Relaxed structures from a DFT study of B on Si's site next to N on C's site in SiC (P63mc); 4H polytype, on the Si site with 4 C at 1.89 to 1.90 Å and the C site with 4 Si at 1.88 to 1.90 Å

They can include metastable forms, forms that only their symmetry keeps from distorting, and reference structures, such as a clean host or a free molecule. Many lattices were held, and may come from another functional. Learned potentials proposed many of the starting structures, and made any amorphous part.

A supercell with the defect (1 B, 79 C, 1 N and 79 Si atoms), relaxed in r2SCAN:
160
Lattice="-6.1558 10.6622 0 7.6948 -2.6655 -10.0772 -12.3116 -5.3311 0" pbc="T T T"
Si 0.004 -5.333 -10.075
Si -3.077 0.002 -10.074
Si -4.585 2.683 -10.061
Si -1.57 2.681 -10.062
Si -3.078 5.295 -10.062
Si -0.003 5.328 -10.076
C -6.156 -5.333 -8.196
C -3.077 -5.331 -8.194
C -7.696 -2.663 -8.194
C -4.617 -2.666 -8.194
C -1.537 -2.665 -8.191
C 1.54 -2.668 -8.189
C 4.617 -2.669 -8.189
C -9.233 0.001 -8.19
C -6.151 0.003 -8.187
C -3.079 -0.001 -8.184
C -0.001 0.001 -8.19
C 3.079 -0.001 -8.189
C -10.77 2.664 -8.193
C -7.69 2.668 -8.187
C -4.616 2.666 -8.176
C -1.542 2.665 -8.178
C 1.535 2.667 -8.191
C -6.156 5.33 -8.184
C -3.079 5.33 -8.178
C -0.001 5.33 -8.187
Si -4.616 -6.221 -7.565
Si -6.158 -3.554 -7.566
Si -3.077 -3.554 -7.564
Si 0 -3.554 -7.556
Si -7.693 -0.887 -7.56
Si -4.617 -0.894 -7.553
Si -1.539 -0.889 -7.556
Si 1.539 -0.889 -7.559
Si 4.621 -0.888 -7.558
Si -9.231 1.778 -7.56
Si -0.001 1.777 -7.554
Si 3.076 1.778 -7.562
Si -7.698 4.445 -7.553
Si 1.539 4.443 -7.558
Si -3.077 7.108 -7.552
Si 0.001 7.107 -7.558
Si -6.155 1.777 -7.549
Si -3.08 1.773 -7.544
Si -4.62 4.443 -7.544
Si -1.539 4.442 -7.546
C -7.686 -6.215 -5.658
C -9.234 -3.553 -5.667
C -6.158 -3.553 -5.678
C -3.077 -3.553 -5.675
C -10.774 -0.888 -5.663
C -7.695 -0.888 -5.665
C -4.619 -0.899 -5.654
C -1.538 -0.889 -5.662
C 1.544 -0.887 -5.662
C -12.311 1.776 -5.664
C -9.234 1.777 -5.665
C -6.16 1.775 -5.653
C -3.082 1.771 -5.652
C -0.001 1.777 -5.66
C -10.773 4.441 -5.677
C -7.704 4.447 -5.653
C -4.622 4.444 -5.651
C -1.542 4.441 -5.654
C -6.155 7.11 -5.662
C -3.074 7.112 -5.657
Si -9.225 -5.328 -5.037
Si -6.14 -5.323 -5.04
Si -7.693 -2.666 -5.045
Si -4.618 -2.683 -5.038
Si -1.539 -2.666 -5.041
Si -9.233 0 -5.04
Si -6.156 -0.006 -5.032
Si -3.08 -0.01 -5.032
Si 0.004 -0.001 -5.037
Si -13.843 2.672 -5.034
Si -10.772 2.667 -5.044
Si -7.7 2.669 -5.032
Si -4.62 2.664 -5.03
Si -1.541 2.662 -5.033
Si 1.54 2.666 -5.039
Si -9.248 5.339 -5.038
Si -6.164 5.334 -5.031
Si -3.08 5.335 -5.032
Si 0 5.331 -5.037
Si -4.614 7.999 -5.036
C -10.77 -2.666 -3.151
C -7.695 -2.665 -3.157
C -9.234 -0.001 -3.152
C -10.772 2.663 -3.156
C -7.692 7.996 -3.154
C -9.2 -5.326 -3.148
C -4.618 -2.806 -3.137
C -12.314 -0.001 -3.149
C -6.149 -0.023 -3.143
C -3.088 -0.032 -3.143
C 0.01 -0.003 -3.149
C -13.828 2.69 -3.146
C -7.712 2.681 -3.144
C -4.622 2.663 -3.143
C -1.544 2.655 -3.146
C -6.188 5.335 -3.143
C -3.083 5.338 -3.144
C -12.188 5.401 -3.139
C -9.355 5.398 -3.136
C -4.612 8 -3.148
B -10.772 6.218 -2.881
Si -10.754 -4.444 -2.52
Si -7.633 -4.433 -2.528
Si -12.313 -1.783 -2.52
Si -9.229 -1.779 -2.522
Si -6.136 -1.83 -2.527
Si -3.098 -1.835 -2.526
Si -13.845 0.902 -2.518
Si -10.772 0.89 -2.521
Si -7.695 0.886 -2.519
Si -4.617 0.877 -2.518
Si -1.542 0.87 -2.519
Si -15.377 3.56 -2.519
Si -12.272 3.599 -2.527
Si -9.269 3.595 -2.526
Si -6.166 3.557 -2.518
Si -3.08 3.554 -2.517
Si -7.753 6.227 -2.525
Si -4.632 6.223 -2.518
Si -6.154 8.882 -2.52
C -10.758 -4.445 -0.626
C -12.311 -1.781 -0.626
C -9.227 -1.779 -0.626
C -6.139 -1.808 -0.625
C -13.847 0.9 -0.624
C -10.771 0.891 -0.625
C -7.693 0.888 -0.624
C -4.615 0.883 -0.623
C -1.54 0.875 -0.625
C -15.383 3.557 -0.623
C -12.289 3.584 -0.625
C -9.251 3.58 -0.624
C -6.159 3.555 -0.623
C -3.078 3.555 -0.624
C -13.811 6.222 -0.625
C -7.731 6.22 -0.625
C -4.629 6.221 -0.624
C -9.249 8.851 -0.625
C -6.157 8.881 -0.625
N -10.772 6.218 -0.451
Si -10.769 -2.667 -0.003
Si -12.312 0 -0.003
Si -9.232 0 -0.001
Si -6.15 -0.011 -0.002
Si -3.084 -0.017 -0.002
Si -16.927 2.667 -0.001
Si -13.839 2.68 -0.001
Si -7.701 2.673 -0.002
Si -4.618 2.664 -0.001
Si -1.541 2.659 -0.004
Si -18.461 5.327 -0.003
Si -15.37 5.332 -0.001
Si -6.173 5.331 -0.002
Si -3.081 5.336 -0.004
